Relaxed structures: K2HgSiTe4

In K2HgSiTe4, one Hg atom in 4 was replaced by Ga or Bi. All runs used one cell of 32 atoms, in which the atoms and the lattice relaxed.

K2HgSiTe4 (I-42m), relaxed in mBEEF (VASP):
{"group": "I-42m", "cell": {"a": 8.769, "c": 7.28}, "sites": [["Hg", "2a", 0, 0, 0], ["K", "4c", 0, 0.5, 0], ["Si", "2b", 0, 0, 0.5], ["Te", "8i", 0.1599, 0.1599, 0.7157]]}

Ga substituting for Hg in K2HgSiTe4 (I-42m), 1 in 4, relaxed in r2SCAN (our DFT code):
{"group": "I-4m2", "cell": {"a": 12.188, "c": 14.34}, "sites": [["Ga", "2a", 0, 0, 0], ["Hg", "2b", 0, 0, 0.5], ["Hg", "2c", 0, 0.5, 0.25], ["Hg", "2d", 0, 0.5, 0.75], ["K", "8g", 0.2443, 0.2443, 0.5], ["K", "8h", 0.2487, 0.2513, 0.25], ["Si", "4e", 0, 0, 0.2436], ["Si", "4f", 0, 0.5, 0.0017], ["Te", "8i", 0, 0.163, 0.1281], ["Te", "8i", 0, 0.1646, 0.6468], ["Te", "8i", 0, 0.3322, 0.3907], ["Te", "8i", 0, 0.3327, 0.8949]]}

Ga substituting for Hg in K2HgSiTe4 (I-42m), 1 in 4, relaxed in PBEsol (our DFT code):
{"group": "I-4m2", "cell": {"a": 11.958, "c": 14.102}, "sites": [["Ga", "2a", 0, 0, 0], ["Hg", "2b", 0, 0, 0.5], ["Hg", "2c", 0, 0.5, 0.25], ["Hg", "2d", 0, 0.5, 0.75], ["K", "8g", 0.2442, 0.2442, 0.5], ["K", "8h", 0.2483, 0.2517, 0.25], ["Si", "4e", 0, 0, 0.2439], ["Si", "4f", 0, 0.5, 0.002], ["Te", "8i", 0, 0.167, 0.127], ["Te", "8i", 0, 0.1686, 0.6454], ["Te", "8i", 0, 0.3281, 0.3896], ["Te", "8i", 0, 0.3287, 0.8938]]}

Ga substituting for Hg in K2HgSiTe4 (I-42m), 1 in 4, relaxed in mBEEF (VASP):
{"group": "I-4m2", "cell": {"a": 12.382, "c": 14.402}, "sites": [["Ga", "2a", 0, 0, 0], ["Hg", "2b", 0, 0, 0.5], ["Hg", "2c", 0, 0.5, 0.25], ["Hg", "2d", 0, 0.5, 0.75], ["K", "8g", 0.2459, 0.2459, 0.5], ["K", "8h", 0.2487, 0.2513, 0.25], ["Si", "4e", 0, 0, 0.2446], ["Si", "4f", 0, 0.5, 0.0013], ["Te", "8i", 0, 0.1594, 0.6456], ["Te", "8i", 0, 0.1603, 0.1341], ["Te", "8i", 0, 0.3379, 0.391], ["Te", "8i", 0, 0.3385, 0.8937]]}

Bi substituting for Hg in K2HgSiTe4 (I-42m), 1 in 4, relaxed in r2SCAN (our DFT code):
{"group": "I-4m2", "cell": {"a": 12.162, "c": 14.733}, "sites": [["Bi", "2a", 0, 0, 0], ["Hg", "2b", 0, 0, 0.5], ["Hg", "2c", 0, 0.5, 0.25], ["Hg", "2d", 0, 0.5, 0.75], ["K", "8g", 0.2435, 0.2435, 0.5], ["K", "8h", 0.2426, 0.2574, 0.75], ["Si", "4e", 0, 0, 0.2572], ["Si", "4f", 0, 0.5, 0.0017], ["Te", "8i", 0, 0.168, 0.6404], ["Te", "8i", 0, 0.169, 0.1523], ["Te", "8i", 0, 0.3322, 0.8963], ["Te", "8i", 0, 0.3345, 0.391]]}

Bi substituting for Hg in K2HgSiTe4 (I-42m), 1 in 4, relaxed in PBEsol (our DFT code):
{"group": "I-4m2", "cell": {"a": 11.939, "c": 14.448}, "sites": [["Bi", "2a", 0, 0, 0], ["Hg", "2b", 0, 0, 0.5], ["Hg", "2c", 0, 0.5, 0.25], ["Hg", "2d", 0, 0.5, 0.75], ["K", "8g", 0.2448, 0.2448, 0.5], ["K", "8h", 0.2436, 0.2564, 0.75], ["Si", "4e", 0, 0, 0.2575], ["Si", "4f", 0, 0.5, 0.0022], ["Te", "8i", 0, 0.1724, 0.6389], ["Te", "8i", 0, 0.1738, 0.1517], ["Te", "8i", 0, 0.3297, 0.8935], ["Te", "8i", 0, 0.33, 0.3898]]}

Bi substituting for Hg in K2HgSiTe4 (I-42m), 1 in 4, relaxed in mBEEF (VASP):
{"group": "I-4m2", "cell": {"a": 12.353, "c": 14.853}, "sites": [["Bi", "2a", 0, 0, 0], ["Hg", "2b", 0, 0, 0.5], ["Hg", "2c", 0, 0.5, 0.25], ["Hg", "2d", 0, 0.5, 0.75], ["K", "8g", 0.2429, 0.2429, 0.5], ["K", "8h", 0.2382, 0.2618, 0.75], ["Si", "4e", 0, 0, 0.258], ["Si", "4f", 0, 0.5, 0.0036], ["Te", "8i", 0, 0.1615, 0.6382], ["Te", "8i", 0, 0.1628, 0.1539], ["Te", "8i", 0, 0.3352, 0.9022], ["Te", "8i", 0, 0.3397, 0.3898]]}
